Relaxed surfaces of GaSi23 (Pm-3n)

Miller indices refer to the conventional cell with roughly a = 10.2 Å. A slab's termination, or an adsorbate's site, needn't be the most stable one. Unless it was free, the lattice is the bulk crystal's, which may come from another functional.

A (210) slab (6 Ga and 138 Si atoms), relaxed in r2SCAN with the first 63 atoms held:
144
Lattice="10.1903 0 0 0 22.7861 0 0 0 28.6709" pbc="T T F"
Si 1.868 2.051 11.221
Si 8.322 2.051 11.221
Si 3.902 9.989 11.527
Si 6.288 9.989 11.527
Si 3.227 12.229 11.829
Si 6.963 12.229 11.829
Si 5.095 13.668 11.864
Ga 0 4.557 12.057
Si 5.095 18.233 12.249
Si 3.227 19.672 12.285
Si 6.963 19.672 12.285
Si 3.902 21.912 12.586
Si 6.288 21.912 12.586
Si 1.868 7.064 12.892
Si 8.322 7.064 12.892
Si 3.14 5.091 13.124
Si 7.051 5.091 13.124
Si 0 13.672 13.196
Si 0 17.892 13.272
Si 1.193 1.749 13.461
Si 8.997 1.749 13.461
Si 3.227 8.887 13.5
Si 6.963 8.887 13.5
Si 1.955 12.46 13.802
Si 8.235 12.46 13.802
Si 5.095 14.735 13.998
Si 1.868 19.064 14.108
Si 8.322 19.064 14.108
Si 2.548 0 14.335
Si 7.643 0 14.335
Si 5.095 5.697 14.335
Si 0 7.028 14.332
Ga 5.095 11.393 14.335
Si 0 15.758 14.339
Si 5.095 17.09 14.335
Si 1.868 3.722 14.563
Si 8.322 3.722 14.563
Si 5.095 8.051 14.673
Si 1.955 10.326 14.869
Si 8.235 10.326 14.869
Si 3.227 13.9 15.171
Si 6.963 13.9 15.171
Si 1.193 21.037 15.21
Si 8.997 21.037 15.21
Si 0 4.894 15.399
Si 0 9.114 15.475
Si 3.14 17.695 15.547
Si 7.051 17.695 15.547
Si 1.868 15.722 15.779
Si 8.322 15.722 15.779
Si 3.902 0.874 16.084
Si 6.288 0.874 16.084
Si 3.227 3.114 16.386
Si 6.963 3.114 16.386
Si 5.095 4.553 16.422
Ga 0 18.229 16.614
Si 5.095 9.118 16.807
Si 3.227 10.558 16.842
Si 6.963 10.558 16.842
Si 3.902 12.797 17.144
Si 6.288 12.797 17.144
Si 1.868 20.735 17.45
Si 8.322 20.735 17.45
Si 3.922 19.151 6.944
Si 6.268 19.151 6.944
Si 5.095 0.192 7.158
Si 3.555 21.309 7.657
Si 6.635 21.309 7.657
Ga 0 12.596 7.856
Si 3.196 14.081 8.481
Si 6.994 14.081 8.481
Si 0 4.184 8.579
Si 2.081 15.991 8.801
Si 8.11 15.991 8.801
Si 3.193 18.013 8.882
Si 6.997 18.013 8.882
Si 0 22.747 9.014
Ga 5.095 20.046 9.264
Si 1.93 21.562 9.319
Si 8.26 21.562 9.319
Si 5.095 1.029 9.4
Si 2.687 9.065 9.669
Si 7.503 9.065 9.669
Si 1.121 10.72 9.723
Si 9.069 10.72 9.723
Si 5.095 14.818 9.742
Si 0 2.126 9.787
Si 0 16.151 9.824
Si 1.486 5.275 9.966
Si 8.704 5.275 9.966
Si 1.887 12.912 10.034
Si 8.304 12.912 10.034
Si 5.095 17.222 10.084
Si 5.095 3.208 10.168
Si 1.951 19.408 10.313
Si 8.239 19.408 10.313
Si 3.237 0.247 10.623
Si 6.954 0.247 10.623
Si 1.204 7.485 10.655
Si 8.986 7.485 10.655
Si 0 14.037 10.87
Si 0 18.235 10.93
Si 3.135 4.016 11.046
Si 7.055 4.016 11.046
Si 3.093 18.747 17.646
Si 7.098 18.747 17.646
Si 0 4.559 17.741
Si 0 8.8 17.814
Si 1.188 15.391 18.034
Si 9.003 15.391 18.034
Si 3.248 22.532 18.047
Si 6.943 22.532 18.047
Si 1.95 3.379 18.356
Si 8.24 3.379 18.356
Si 5.095 19.564 18.454
Si 5.095 5.546 18.59
Si 1.899 9.901 18.657
Si 8.291 9.901 18.657
Si 0 6.662 18.829
Si 1.378 17.577 18.813
Si 8.812 17.577 18.813
Si 5.095 7.95 18.922
Si 2.561 13.699 18.867
Si 7.629 13.699 18.867
Si 0 20.628 18.902
Si 1.127 12.022 19.193
Si 9.063 12.022 19.193
Si 1.946 1.224 19.346
Si 8.244 1.224 19.346
Si 5.095 21.728 19.268
Ga 5.095 2.747 19.412
Si 0 0.044 19.525
Si 3.192 4.763 19.795
Si 6.998 4.763 19.795
Si 2.08 6.791 19.853
Si 8.11 6.791 19.853
Si 3.204 8.681 20.16
Si 6.986 8.681 20.16
Si 0 18.674 20.368
Si 3.567 1.462 21.02
Si 6.624 1.462 21.02
Si 5.095 22.568 21.515
Si 3.92 3.624 21.733
Si 6.27 3.624 21.733

A (311) slab (8 Ga and 184 Si atoms), relaxed in r2SCAN with the first 87 atoms held:
192
Lattice="14.4112 0 0 7.2056 23.8983 0 0 0 28.0206" pbc="T T F"
Si 19.397 16.707 11.216
Si 14.411 11.442 11.45
Si 13.035 18.954 11.476
Si 4.985 4.001 11.573
Si 4.563 14.411 11.552
Si 9.848 14.411 11.552
Si 20.773 23.323 11.579
Ga 7.206 6.518 11.706
Si 9.426 9.035 11.838
Si 15.255 13.611 11.833
Si 8.582 17.979 11.936
Si 11.769 22.522 11.86
Si 17.053 22.522 11.86
Si 14.411 1.593 11.962
Si 16.631 20.226 12.195
Si 10.269 5.273 12.293
Si 7.206 9.704 12.269
Si 8.049 21.796 12.298
Si 12.61 4.888 12.474
Si 10.808 10.863 12.474
Si 12.61 16.837 12.474
Si 15.255 23.828 12.65
Si 7.206 12.021 12.679
Si 10.269 16.453 12.655
Si 2.22 1.499 12.753
Si 8.582 3.746 13.012
Si 14.411 20.132 12.986
Si 15.255 8.115 13.115
Si 9.426 12.691 13.11
Si 9.848 23.102 13.088
Si 18.975 23.102 13.088
Ga 7.206 15.208 13.242
Si 4.563 7.314 13.396
Si 9.848 7.314 13.396
Si 19.397 17.725 13.375
Si 13.568 22.301 13.369
Si 13.035 2.771 13.472
Si 14.411 10.284 13.498
Si 4.985 5.018 13.732
Si 13.568 6.588 13.834
Si 18.553 13.963 13.829
Si 7.206 18.394 13.805
Si 9.007 1.629 14.01
Si 16.213 13.579 14.01
Si 18.014 19.553 14.01
Si 11.347 1.245 14.191
Si 6.362 8.62 14.186
Si 7.206 20.712 14.215
Si 12.191 10.19 14.289
Si 7.206 4.924 14.522
Si 5.829 12.437 14.549
Si 2.642 7.894 14.625
Si 11.769 7.894 14.625
Si 19.397 21.381 14.646
Si 13.568 16.805 14.651
Ga 0 0 14.778
Si 2.22 2.517 14.911
Si 8.049 7.093 14.906
Si 9.848 16.005 14.932
Si 18.975 16.005 14.932
Si 15.788 11.461 15.008
Si 14.411 18.974 15.034
Si 14.411 3.187 15.342
Si 9.426 13.709 15.268
Si 15.255 15.279 15.371
Si 10.269 22.653 15.365
Si 3.603 4.345 15.547
Si 5.404 10.32 15.547
Si 12.61 22.269 15.547
Si 3.064 9.935 15.728
Si 8.049 17.31 15.722
Si 14.411 5.504 15.751
Si 16.631 18.88 15.825
Si 7.206 13.615 16.059
Si 8.582 21.127 16.085
Si 8.049 1.597 16.187
Si 2.22 6.173 16.182
Si 11.769 16.584 16.161
Si 17.053 16.584 16.161
Ga 14.411 8.69 16.315
Si 12.191 11.207 16.447
Si 6.362 15.784 16.442
Si 2.642 0.797 16.468
Si 11.769 0.797 16.468
Si 13.035 20.152 16.545
Si 7.206 3.766 16.571
Si 19.397 22.399 16.804
Si 15.181 21.15 6.806
Si 12.177 6.833 6.87
Ga 14.109 5.081 6.969
Si 14.394 23.285 7.367
Si 14.706 10.069 7.646
Si 9.035 2.755 7.747
Si 13.554 19.731 7.732
Si 11.278 8.504 8.248
Si 11.188 3.026 8.293
Si 13.79 7.957 8.279
Ga 12.458 14.849 8.291
Si 12.339 23.161 8.341
Si 12.981 1.622 8.4
Si 11.823 5.226 8.692
Si 2.515 5.326 8.676
Si 11.908 20.931 8.736
Si 8.551 0.721 8.766
Si 6.471 5.898 8.795
Si 12.652 10.204 8.75
Si 16.475 21.084 8.767
Si 8.161 4.362 9.229
Si 7.266 7.925 9.222
Si 14.366 16.182 9.181
Si 16.59 15.825 9.362
Si 18.095 17.502 9.413
Ga 14.21 21.68 9.376
Si 2.117 3.311 9.546
Si 5.296 11.366 9.547
Si 14.324 18.459 9.549
Si 17.385 23.066 9.574
Si 19.585 23.732 9.608
Si 15.114 6.542 9.675
Si 9.534 8.022 9.726
Si 17.54 11.633 9.816
Si 14.343 2.752 9.924
Si 15.688 10.237 9.852
Si 4.459 5.712 9.958
Si 9.931 5.723 9.991
Si 8.047 14.517 10.042
Si 16.561 19.138 10.066
Si 13.516 4.926 10.302
Si 4.984 0.399 10.372
Si 5.805 9.281 10.413
Si 11.779 13.768 10.429
Si 17.069 13.821 10.367
Si 7.22 1.04 10.712
Si 12.219 11.494 10.69
Si 6.336 13.08 10.766
Si 7.241 16.454 10.849
Si 8.863 20.073 10.826
Si 11.188 20.411 10.902
Si 3.594 2.216 10.973
Si 16.206 8.19 10.953
Si 7.219 3.345 11.147
Si 4.116 7.752 11.107
Si 13.561 15.112 11.151
Si 6.402 0.067 16.863
Si 11.327 7.454 16.923
Si 14.423 11.872 16.866
Si 5.028 3.206 16.958
Si 8.982 7.061 17.089
Si 10.738 12.972 17.109
Si 8.91 19.032 17.147
Si 11.23 18.679 17.156
Si 13.428 2.267 17.28
Si 14.439 14.173 17.283
Si 7.216 22.514 17.318
Si 12.988 5.889 17.608
Si 12.197 14.776 17.595
Si 0.681 0.693 17.672
Si 9.844 1.355 17.699
Si 6.469 10.327 17.662
Si 4.544 1.213 17.792
Si 10.433 3.589 18.019
Si 8.641 4.927 17.987
Si 17.068 9.35 18.016
Si 11.798 9.478 18.047
Si 16.531 19.928 17.952
Si 7.383 12.453 18.103
Si 17.507 22.015 18.162
Si 8.131 8.851 18.321
Si 15.014 22.825 18.343
Si 2.319 7.054 18.367
Si 17.534 16.052 18.418
Si 14.353 20.623 18.461
Si 14.473 7.408 18.611
Si 9.732 10.364 18.607
Si 5.417 15.728 18.626
Si 15.259 10.685 18.744
Ga 14.322 17.392 18.716
Si 12.567 3.881 18.788
Si 4.503 10.441 18.903
Si 9.514 12.589 19.128
Si 5.577 13.552 19.071
Si 15.821 14.573 19.155
Si 16.588 17.989 19.286
Si 12.003 18.122 19.304
Si 13.578 9.274 19.58
Si 12.455 15.886 19.629
Si 16.76 23.743 19.557
Si 16.519 12.431 19.655
Si 13.596 19.384 20.345
Si 4.248 12.15 20.358
Si 14.45 15.717 20.766
Si 15.232 17.918 21.207

A (111) slab with C added as an adsorbate (1 C, 4 Ga and 92 Si atoms), relaxed in RPBE with the first 72 atoms held:
97
Lattice="14.5522 0 0 7.2761 12.6025 0 0 0 26.4141" pbc="T T F"
Ga 14.552 8.402 6.059
Si 0 0 6.229
Si 2.213 0.416 6.654
Si 13.086 1.709 6.654
Si 6.53 10.478 6.654
Si 14.45 5.481 6.863
Si 17.133 9.774 6.863
Si 12.074 9.951 6.863
Si 9.039 0.899 7.62
Si 3.535 4.325 7.62
Si 9.254 7.378 7.62
Si 14.459 3.246 7.808
Si 19.064 10.899 7.808
Si 10.134 11.061 7.808
Si 11.381 0.668 7.899
Si 2.164 2.412 7.899
Si 16.505 5.916 7.866
Si 11.423 7.953 7.866
Si 8.283 9.522 7.899
Si 15.728 11.336 7.866
Si 13.206 6.593 8.569
Si 16.792 8.141 8.569
Si 13.658 10.472 8.569
Si 7.276 4.201 8.69
Ga 0 0 8.987
Si 14.552 8.402 9.283
Si 8.128 2.108 9.433
Si 5.038 4.509 9.433
Si 8.662 5.985 9.433
Si 2.667 1.54 10.075
Si 11.885 1.54 10.075
Si 13.7 3.077 10.118
Si 7.276 9.523 10.075
Si 19.59 10.326 10.118
Si 10.367 11.802 10.118
Si 12.733 5.251 10.472
Si 18.19 8.402 10.472
Si 12.733 11.552 10.472
Si 6.424 1.124 10.825
Si 10.367 5.001 10.825
Si 5.038 6.477 10.825
Si 4.609 2.661 10.868
Si 9.943 2.661 10.868
Si 7.276 7.281 10.868
Si 15.404 2.093 11.51
Si 8.662 10.818 11.51
Si 19.59 12.294 11.51
Si 14.552 8.402 11.661
Ga 7.276 4.201 11.957
Si 0 0 12.253
Si 13.7 6.309 12.404
Si 16.791 8.71 12.404
Si 13.166 10.186 12.404
Si 7.276 1.121 13.046
Si 4.609 5.741 13.046
Si 9.943 5.741 13.046
Si 9.515 1.924 13.089
Si 4.185 3.401 13.089
Si 8.128 7.278 13.089
Si 10.914 0 13.442
Si 1.819 3.151 13.442
Si 9.095 9.452 13.442
Si 15.404 5.325 13.796
Si 11.885 6.862 13.839
Si 17.219 6.862 13.839
Si 11.461 9.202 13.796
Si 16.791 10.678 13.796
Si 14.552 11.481 13.839
Si 5.89 2.416 14.481
Si 9.515 3.893 14.481
Si 6.424 6.294 14.481
Si 0 0 14.631
Si 7.273 4.198 14.902
Si 1.673 1.552 15.224
Ga 14.24 8.752 15.172
Si 12.337 0.294 15.334
Si 8.238 10.591 15.409
C 3.158 0.557 15.731
Si 5.322 7.731 16.004
Si 13.622 11.474 16.026
Si 4.977 0.893 16.136
Si 11.262 4.164 16.053
Si 14.747 5.429 16.148
Si 12.471 6.199 16.071
Si 17.487 7.637 16.098
Si 11.83 9.904 16.056
Si 17.057 9.977 16.095
Si 12.602 2.377 16.365
Si 14.776 3.074 16.404
Si 19.199 10.858 16.412
Si 6.492 9.561 16.645
Si 10.113 11.469 16.583
Si 12.295 8.07 17.529
Si 15.283 10.615 17.537
Si 14.624 8.361 17.675
Si 3.266 0.856 17.849
Si 16.146 6.535 17.763

A (111) slab with C added as an adsorbate (1 C, 4 Ga and 92 Si atoms), relaxed in RPBE with the first 71 atoms held:
97
Lattice="14.5522 0 0 7.2761 12.6025 0 0 0 26.4141" pbc="T T F"
Si 16.046 6.611 6.322
Si 12.255 8.004 6.322
Si 14.552 8.402 6.325
Si 15.356 10.591 6.322
Si 14.542 3.125 7.226
Si 9.988 11.048 7.226
Si 19.126 11.031 7.226
Si 3.154 0.602 7.698
Si 5.381 0.895 7.731
Si 12.453 2.43 7.698
Si 11.086 4.212 7.731
Si 5.361 7.495 7.731
Si 6.221 9.57 7.698
Si 14.661 5.388 7.804
Si 12.408 6.19 7.83
Si 17.54 7.651 7.83
Si 11.888 9.814 7.804
Si 17.107 10.003 7.804
Si 13.708 11.364 7.83
Si 12.316 0.271 8.567
Si 1.353 1.801 8.567
Si 8.159 10.531 8.567
Si 7.276 4.201 8.69
Ga 14.552 8.402 8.987
Si 0 0 9.283
Si 5.89 2.416 9.433
Si 9.515 3.893 9.433
Si 6.424 6.294 9.433
Si 15.404 5.325 10.118
Si 11.885 6.862 10.075
Si 17.219 6.862 10.075
Si 11.461 9.202 10.118
Si 16.791 10.678 10.118
Si 14.552 11.481 10.075
Si 10.914 0 10.472
Si 1.819 3.151 10.472
Si 9.095 9.452 10.472
Si 9.515 1.924 10.825
Si 4.185 3.401 10.825
Si 8.128 7.278 10.825
Si 7.276 1.121 10.868
Si 4.609 5.741 10.868
Si 9.943 5.741 10.868
Si 13.7 6.309 11.51
Si 16.791 8.71 11.51
Si 13.166 10.186 11.51
Si 0 0 11.661
Ga 7.276 4.201 11.957
Si 14.552 8.402 12.253
Si 15.404 2.093 12.404
Si 8.662 10.818 12.404
Si 19.59 12.294 12.404
Si 4.609 2.661 13.046
Si 9.943 2.661 13.046
Si 7.276 7.281 13.046
Si 6.424 1.124 13.089
Si 10.367 5.001 13.089
Si 5.038 6.477 13.089
Si 12.733 5.251 13.442
Si 18.19 8.402 13.442
Si 12.733 11.552 13.442
Si 2.667 1.54 13.839
Si 11.885 1.54 13.839
Si 13.7 3.077 13.796
Si 7.276 9.523 13.839
Si 19.59 10.326 13.796
Si 10.367 11.802 13.796
Si 8.128 2.108 14.481
Si 5.038 4.509 14.481
Si 8.662 5.985 14.481
Si 14.552 8.402 14.631
Si 7.276 4.203 14.728
Si 13.234 6.594 15.346
Si 16.789 8.112 15.315
Si 13.46 10.395 15.385
Ga 7.338 12.48 15.484
Si 11.357 0.633 16.003
Si 2.251 2.406 16.026
Si 16.604 5.853 15.988
Si 8.251 9.62 16.024
Si 10.268 10.929 16.016
Si 14.53 3.202 16.095
Si 19.055 10.875 16.129
Si 9.283 7.5 16.204
Si 11.522 7.979 16.187
Si 15.525 11.29 16.193
Si 8.99 0.823 16.278
Si 3.663 4.31 16.417
C 11.899 9.916 16.406
Si 2.083 0.273 17.039
Si 14.528 5.477 16.987
Si 13.302 1.447 17.059
Si 17.05 9.712 17.069
Si 6.569 10.657 17.263
Ga 14.767 8.192 17.731
Si 12.316 9.177 18.141
Si 7.386 12.588 18.309

A (111) slab (4 Ga and 92 Si atoms), relaxed in RPBE with the first 72 atoms held:
96
Lattice="14.5522 0 0 7.2761 12.6025 0 0 0 26.4141" pbc="T T F"
Ga 14.552 8.402 6.059
Si 0 0 6.229
Si 2.213 0.416 6.654
Si 13.086 1.709 6.654
Si 6.53 10.478 6.654
Si 14.45 5.481 6.863
Si 17.133 9.774 6.863
Si 12.074 9.951 6.863
Si 9.039 0.899 7.62
Si 3.535 4.325 7.62
Si 9.254 7.378 7.62
Si 14.459 3.246 7.808
Si 19.064 10.899 7.808
Si 10.134 11.061 7.808
Si 11.381 0.668 7.899
Si 2.164 2.412 7.899
Si 16.505 5.916 7.866
Si 11.423 7.953 7.866
Si 8.283 9.522 7.899
Si 15.728 11.336 7.866
Si 13.206 6.593 8.569
Si 16.792 8.141 8.569
Si 13.658 10.472 8.569
Si 7.276 4.201 8.69
Ga 0 0 8.987
Si 14.552 8.402 9.283
Si 8.128 2.108 9.433
Si 5.038 4.509 9.433
Si 8.662 5.985 9.433
Si 2.667 1.54 10.075
Si 11.885 1.54 10.075
Si 13.7 3.077 10.118
Si 7.276 9.523 10.075
Si 19.59 10.326 10.118
Si 10.367 11.802 10.118
Si 12.733 5.251 10.472
Si 18.19 8.402 10.472
Si 12.733 11.552 10.472
Si 6.424 1.124 10.825
Si 10.367 5.001 10.825
Si 5.038 6.477 10.825
Si 4.609 2.661 10.868
Si 9.943 2.661 10.868
Si 7.276 7.281 10.868
Si 15.404 2.093 11.51
Si 8.662 10.818 11.51
Si 19.59 12.294 11.51
Si 14.552 8.402 11.661
Ga 7.276 4.201 11.957
Si 0 0 12.253
Si 13.7 6.309 12.404
Si 16.791 8.71 12.404
Si 13.166 10.186 12.404
Si 7.276 1.121 13.046
Si 4.609 5.741 13.046
Si 9.943 5.741 13.046
Si 9.515 1.924 13.089
Si 4.185 3.401 13.089
Si 8.128 7.278 13.089
Si 10.914 0 13.442
Si 1.819 3.151 13.442
Si 9.095 9.452 13.442
Si 15.404 5.325 13.796
Si 11.885 6.862 13.839
Si 17.219 6.862 13.839
Si 11.461 9.202 13.796
Si 16.791 10.678 13.796
Si 14.552 11.481 13.839
Si 5.89 2.416 14.481
Si 9.515 3.893 14.481
Si 6.424 6.294 14.481
Si 0 0 14.631
Si 7.273 4.198 14.997
Ga 14.284 8.711 15.155
Si 12.326 0.293 15.347
Si 8.277 10.608 15.35
Si 1.448 1.748 15.38
Si 4.976 0.727 15.965
Si 11.294 4.115 16.013
Si 5.364 7.758 16.007
Si 14.688 5.468 16.11
Si 12.426 6.22 16.086
Si 17.517 7.617 16.095
Si 11.889 9.869 16.086
Si 17.091 9.955 16.099
Si 13.696 11.44 16.073
Si 14.369 3.159 16.277
Si 19.246 10.824 16.375
Si 10.241 11.502 16.351
Si 12.337 2.232 16.725
Si 6.566 9.574 16.694
Si 3.002 1.089 17.24
Si 12.271 8.045 17.615
Si 15.357 10.58 17.599
Si 16.137 6.499 17.733
Si 14.62 8.339 17.672

A (310) slab (8 Ga and 184 Si atoms), relaxed in r2SCAN with the first 107 atoms held:
192
Lattice="10.1903 0 0 0 32.2244 0 0 0 29.8084" pbc="T T F"
Si 1.193 19.578 11.185
Si 8.997 19.578 11.185
Si 3.14 22.934 11.324
Si 7.051 22.934 11.324
Si 5.095 31.603 11.29
Si 3.227 8.808 11.374
Si 6.963 8.808 11.374
Si 1.868 24.92 11.374
Si 8.322 24.92 11.374
Si 2.548 17.723 11.804
Si 7.643 17.723 11.804
Si 1.868 10.527 12.233
Si 8.322 10.527 12.233
Si 3.227 26.639 12.233
Si 6.963 26.639 12.233
Si 5.095 3.844 12.317
Si 3.14 12.512 12.283
Si 7.051 12.512 12.283
Si 1.193 15.868 12.422
Si 8.997 15.868 12.422
Si 3.227 5.263 12.556
Si 6.963 5.263 12.556
Si 1.868 21.375 12.556
Si 8.322 21.375 12.556
Si 5.095 23.363 12.609
Si 0 31.419 12.609
Si 0 24.682 12.794
Si 1.955 30.134 13.038
Si 8.235 30.134 13.038
Si 3.902 7.438 13.171
Si 6.288 7.438 13.171
Si 0 3.361 13.281
Si 5.095 25.646 13.276
Ga 0 12.89 13.415
Ga 5.095 29.002 13.415
Si 0 22.418 13.548
Si 5.095 0.133 13.554
Si 3.902 18.342 13.659
Si 6.288 18.342 13.659
Si 1.955 27.87 13.792
Si 8.235 27.87 13.792
Si 0 1.098 14.036
Si 5.095 2.417 14.22
Si 0 26.585 14.22
Si 1.868 4.404 14.274
Si 8.322 4.404 14.274
Si 3.227 20.516 14.274
Si 6.963 20.516 14.274
Si 1.193 9.911 14.408
Si 8.997 9.911 14.408
Si 3.14 13.267 14.547
Si 7.051 13.267 14.547
Si 5.095 21.936 14.513
Si 1.868 15.253 14.596
Si 8.322 15.253 14.596
Si 3.227 31.365 14.596
Si 6.963 31.365 14.596
Si 2.548 8.056 15.026
Si 7.643 8.056 15.026
Si 1.868 0.859 15.456
Si 8.322 0.859 15.456
Si 3.14 2.845 15.506
Si 7.051 2.845 15.506
Si 3.227 16.971 15.456
Si 6.963 16.971 15.456
Si 5.095 26.401 15.54
Si 1.193 6.201 15.644
Si 8.997 6.201 15.644
Si 1.868 11.708 15.778
Si 8.322 11.708 15.778
Si 5.095 13.695 15.832
Si 0 21.751 15.832
Si 3.227 27.82 15.778
Si 6.963 27.82 15.778
Si 0 15.014 16.016
Si 1.955 20.466 16.26
Si 8.235 20.466 16.26
Si 3.902 29.995 16.393
Si 6.288 29.995 16.393
Si 5.095 15.979 16.498
Si 0 25.918 16.504
Ga 0 3.222 16.637
Ga 5.095 19.335 16.637
Si 0 12.751 16.771
Si 5.095 22.691 16.776
Si 3.902 8.674 16.881
Si 6.288 8.674 16.881
Si 1.955 18.203 17.015
Si 8.235 18.203 17.015
Si 0 23.655 17.258
Si 0 16.918 17.443
Si 5.095 24.974 17.443
Si 3.227 10.849 17.497
Si 6.963 10.849 17.497
Si 1.868 26.961 17.497
Si 8.322 26.961 17.497
Si 1.193 0.244 17.63
Si 8.997 0.244 17.63
Si 5.095 12.269 17.735
Si 3.14 3.6 17.769
Si 7.051 3.6 17.769
Si 1.868 5.586 17.819
Si 8.322 5.586 17.819
Si 3.227 21.698 17.819
Si 6.963 21.698 17.819
Si 2.548 30.613 18.249
Si 7.643 30.613 18.249
Si 3.923 5.47 7.191
Si 6.267 5.47 7.191
Ga 0 31.12 7.196
Si 5.095 9.237 7.941
Si 3.177 0.218 8.038
Si 7.013 0.218 8.038
Si 3.557 7.514 8.186
Si 6.633 7.514 8.186
Si 2.758 27.307 8.329
Si 7.432 27.307 8.329
Si 2.076 2.079 8.586
Si 8.115 2.079 8.586
Si 1.126 28.909 8.726
Si 9.064 28.909 8.726
Si 3.194 4.071 8.95
Si 6.996 4.071 8.95
Si 5.095 0.791 9.345
Si 1.876 31.038 9.404
Si 8.314 31.038 9.404
Si 1.139 26.135 9.522
Si 9.051 26.135 9.522
Si 0 2.094 9.625
Ga 5.095 6.043 9.613
Si 0 12.975 9.696
Si 1.938 7.528 9.874
Si 8.253 7.528 9.874
Si 0 8.736 9.851
Si 5.095 3.124 10.032
Si 5.095 9.747 10.28
Ga 0 22.133 10.268
Si 3.904 27.955 10.378
Si 6.286 27.955 10.378
Si 0 32.079 10.359
Si 1.954 5.257 10.562
Si 8.236 5.257 10.562
Si 0 10.816 10.814
Si 0 4.011 11.008
Si 3.259 30.137 11.07
Si 6.931 30.137 11.07
Si 5.095 11.821 11.303
Si 1.427 13.832 11.335
Si 8.763 13.832 11.335
Si 2.081 23.647 18.256
Si 8.109 23.647 18.256
Si 1.117 28.938 18.385
Si 9.073 28.938 18.385
Si 1.402 2.282 18.728
Si 8.788 2.282 18.728
Si 3.238 7.284 18.664
Si 6.952 7.284 18.664
Si 5.095 16.693 18.732
Si 3.19 25.497 18.735
Si 7 25.497 18.735
Si 5.095 4.151 18.843
Si 0 12.116 19.064
Si 3.122 17.993 19.064
Si 7.068 17.993 19.064
Si 0 5.256 19.236
Si 3.996 20.106 19.25
Si 6.194 20.106 19.25
Si 1.946 10.836 19.489
Si 8.244 10.836 19.489
Si 5.095 6.296 19.723
Si 0 16.369 19.816
Si 5.095 12.907 20.037
Si 0 7.354 20.131
Si 1.93 8.555 20.149
Si 8.26 8.555 20.149
Si 0 3.121 20.411
Ga 5.095 9.721 20.412
Si 0 14.037 20.482
Si 5.095 15.201 20.538
Si 1.748 17.584 20.9
Si 8.442 17.584 20.9
Si 3.164 12.021 21.129
Si 7.026 12.021 21.129
Si 2.922 15.679 21.245
Si 7.268 15.679 21.245
Si 1.873 13.798 21.826
Si 8.317 13.798 21.826
Si 3.452 8.503 21.913
Si 6.739 8.503 21.913
Si 5.095 6.885 22.009
Si 3.943 10.545 22.775
Si 6.247 10.545 22.775
